Relaxed structures from a DFT study of these cases:
- cleavage on the (103) plane of MoSi2 (I4/mmm); C11b structure
- the (103) surface of MoSi2 (I4/mmm); C11b structure, cut between atomic planes 2.00 Å apart, with Mo and Si outermost on both sides

They can include metastable forms, forms that only their symmetry keeps from distorting, and reference structures, such as a clean host or a free molecule. Many lattices were held, and may come from another functional. Learned potentials proposed many of the starting structures, and made any amorphous part.

A slab (8 Mo and 16 Si atoms), relaxed in r2SCAN with the first 6 atoms held:
24
Lattice="3.202 0 0 1.601 6.1925 0 0 0 26.7" pbc="T T F"
Si 3.202 1.688 12.314
Mo 1.601 3.742 12.326
Si 3.202 5.797 12.337
Mo 3.202 0.033 14.347
Si 3.202 4.171 14.335
Si 1.601 2.088 14.359
Si 1.601 4.512 6.246
Si 1.601 0.52 6.334
Mo 3.202 2.472 6.348
Si 3.202 0.861 8.289
Si 1.601 2.908 8.255
Mo 3.202 4.993 8.268
Mo 1.601 1.27 10.318
Si 3.202 3.329 10.309
Si 1.601 5.408 10.286
Si 1.601 0.447 16.363
Mo 3.202 2.506 16.354
Si 1.601 4.56 16.386
Si 3.202 0.867 18.417
Si 1.601 2.914 18.383
Mo 3.202 4.974 18.404
Mo 1.601 1.303 20.324
Si 3.202 3.256 20.338
Si 1.601 5.456 20.426
